Relaxed crystal structures

Li3BaHoO4 (P-42m), relaxed in r2SCAN:
{"group": "P-42m", "cell": {"a": 5.125, "c": 5.178}, "sites": [["Li", "1a", 0, 0, 0], ["Li", "2e", 0.5, 0, 0], ["Ba", "1b", 0.5, 0.5, 0.5], ["Ho", "1c", 0, 0, 0.5], ["O", "4n", 0.2133, 0.2133, 0.2182]]}

Li3BaHoO4 (Pnma), relaxed in r2SCAN:
{"group": "Pnma", "cell": {"a": 10.417, "b": 3.42, "c": 12.355}, "sites": [["Li", "4c", 0.5243, 0.25, 0.3184], ["Li", "4c", 0.5687, 0.25, 0.5012], ["Li", "4c", 0.2916, 0.25, 0.5547], ["Ba", "4c", 0.7581, 0.25, 0.6749], ["Ho", "4c", 0.422, 0.25, 0.1003], ["O", "4c", 0.2102, 0.25, 0.1373], ["O", "4c", 0.1176, 0.25, 0.4812], ["O", "4c", 0.5236, 0.25, 0.7882], ["O", "4c", 0.4036, 0.25, 0.4327]]}

Li3BaHoO4 (P21/m), relaxed in r2SCAN:
{"group": "P2_1/m", "cell": {"a": 6.741, "b": 6.956, "c": 5.309, "beta": 88.91}, "sites": [["Li", "2e", 0.2192, 0.25, 0.5936], ["Li", "4f", 0.8431, 0.0434, 0.5976], ["Ba", "2b", 0.5, 0, 0], ["Ho", "2e", -0.0111, 0.25, 0.041], ["O", "2e", 0.2648, 0.25, 0.2584], ["O", "2e", 0.7295, 0.25, 0.7807], ["O", "4f", 0.8772, 0.9764, 0.242]]}

Li3BaHoO4 (Pnma), relaxed in r2SCAN:
{"group": "Pnma", "cell": {"a": 11.692, "b": 3.401, "c": 10.936}, "sites": [["Li", "4c", 0.3952, 0.75, 0.8649], ["Li", "4c", 0.5256, 0.25, 0.9244], ["Li", "4c", 0.253, 0.25, 0.9143], ["Ba", "4c", 0.2423, 0.75, 0.1376], ["Ho", "4c", 0.0494, 0.75, 0.8687], ["O", "4c", -0.0141, 0.25, 0.7512], ["O", "4c", 0.2363, 0.75, 0.8263], ["O", "4c", 0.104, 0.25, 0.0032], ["O", "4c", 0.3885, 0.25, 0.0162]]}

Li3BaHoO4 (Pnma), relaxed in r2SCAN:
{"group": "Pnma", "cell": {"a": 11.275, "b": 3.435, "c": 11.792}, "sites": [["Li", "4c", 0.1696, 0.25, 0.6049], ["Li", "4c", 0.9718, 0.25, 0.5545], ["Li", "4c", 0.986, 0.75, 0.6843], ["Ba", "4c", 0.7395, 0.25, 0.6484], ["Ho", "4c", 0.4419, 0.25, 0.6162], ["O", "4c", 0.3172, 0.75, 0.662], ["O", "4c", 0.8908, 0.75, 0.5446], ["O", "4c", 0.5356, 0.25, 0.7876], ["O", "4c", 0.5726, 0.75, 0.5717]]}

Li3BaHoO4 (P21/m), relaxed in r2SCAN:
{"group": "P2_1/m", "cell": {"a": 8.322, "b": 3.421, "c": 8.056, "beta": 102.39}, "sites": [["Li", "2e", 0.7594, 0.25, 0.6118], ["Li", "2e", 0.0436, 0.25, 0.5878], ["Li", "2e", 0.1067, 0.75, 0.7919], ["Ba", "2e", 0.4135, 0.25, 0.723], ["Ho", "2e", 0.1878, 0.25, 0.086], ["O", "2e", 0.9776, 0.25, 0.8315], ["O", "2e", 0.2986, 0.75, 0.9759], ["O", "2e", 0.3523, 0.25, 0.3328], ["O", "2e", 0.1578, 0.75, 0.5844]]}

Li3BaHoO4 (Pnma), relaxed in r2SCAN:
{"group": "Pnma", "cell": {"a": 8.399, "b": 3.396, "c": 15.41}, "sites": [["Li", "4c", 0.2434, 0.25, -0.0212], ["Li", "4c", 0.4767, 0.25, 0.0479], ["Li", "4c", 0.3927, 0.75, 0.1525], ["Ba", "4c", 0.7022, 0.25, 0.1996], ["Ho", "4c", 0.0597, 0.75, 0.0971], ["O", "4c", 0.96, 0.75, 0.227], ["O", "4c", 0.2433, 0.25, 0.1119], ["O", "4c", 0.8935, 0.25, 0.052], ["O", "4c", 0.5668, 0.75, 0.0786]]}

Li3BaHoO4 (C2/m), relaxed in r2SCAN:
{"group": "C2/m", "cell": {"a": 11.661, "b": 3.453, "c": 10.877, "beta": 93.03}, "sites": [["Li", "4i", 0.078, 0, 0.4496], ["Li", "4i", 0.3098, 0, 0.4789], ["Li", "4i", 0.1841, 0.5, 0.2824], ["Ba", "4i", 0.4133, 0, 0.2642], ["Ho", "4i", 0.1376, 0, 0.0653], ["O", "4i", 0.0937, 0, 0.256], ["O", "4i", 0.2558, 0.5, 0.1092], ["O", "4i", 0.3027, 0.5, 0.4045], ["O", "2b", 0, 0.5, 0], ["O", "2d", 0, 0.5, 0.5]]}

Li3BaHoO4 (Pc), relaxed in r2SCAN:
{"group": "Pc", "cell": {"a": 5.425, "b": 7.243, "c": 6.245, "beta": 86.52}, "sites": [["Li", "2a", 0.5834, 0.0976, 0.4646], ["Li", "2a", 0.58, 0.7514, 0.57], ["Li", "2a", 0.4121, 0.599, 0.88], ["Ba", "2a", -0.0423, 0.625, 0.2003], ["Ho", "2a", 0.0522, 0.1108, 0.2014], ["O", "2a", 0.2459, 0.1242, 0.5091], ["O", "2a", 0.8114, 0.0934, 0.9163], ["O", "2a", 0.2749, 0.6325, 0.5804], ["O", "2a", 0.7438, 0.6921, 0.8285]]}

KLi3ThO4 (Pnma), relaxed in r2SCAN:
{"group": "Pnma", "cell": {"a": 10.505, "b": 3.617, "c": 12.979}, "sites": [["Li", "4c", 0.5385, 0.25, 0.3356], ["Li", "4c", 0.5615, 0.25, 0.5203], ["Li", "4c", 0.2971, 0.25, 0.5416], ["K", "4c", 0.7497, 0.25, 0.6701], ["Th", "4c", 0.4233, 0.25, 0.1113], ["O", "4c", 0.2135, 0.25, 0.1216], ["O", "4c", 0.109, 0.25, 0.4948], ["O", "4c", 0.5174, 0.25, 0.7886], ["O", "4c", 0.4121, 0.25, 0.4336]]}

KLi3ThO4 (P21/m), relaxed in r2SCAN:
{"group": "P2_1/m", "cell": {"a": 6.718, "b": 3.691, "c": 9.009, "beta": 90.93}, "sites": [["Li", "2e", 0.8477, 0.25, 0.6664], ["Li", "2e", 0.1146, 0.25, 0.4801], ["Li", "2e", 0.1258, 0.75, 0.7552], ["K", "2e", 0.4446, 0.25, 0.6441], ["Th", "2e", 0.2486, 0.25, 0.0512], ["O", "2e", 0.9834, 0.25, 0.8734], ["O", "2e", 0.3684, 0.75, 0.9165], ["O", "2e", 0.2608, 0.25, 0.2926], ["O", "2e", 0.1679, 0.75, 0.5547]]}
